Relaxed crystal structures

Bi2MgO6 (P42/mnm), relaxed in HSE06:
{"group": "P4_2/mnm", "cell": {"a": 4.832, "c": 9.68}, "sites": [["Bi", "4e", 0, 0, 0.3327], ["Mg", "2a", 0, 0, 0], ["O", "4f", 0.3057, 0.3057, 0], ["O", "8j", 0.3065, 0.3065, 0.3329]]}

MgCrO4 (Cmcm), relaxed in HSE06:
{"group": "Cmcm", "cell": {"a": 5.467, "b": 8.367, "c": 6.4}, "sites": [["Mg", "4a", 0, 0, 0], ["Cr", "4c", 0, 0.3563, 0.25], ["O", "8f", 0, 0.2455, 0.0485], ["O", "8g", 0.2488, 0.969, 0.25]]}
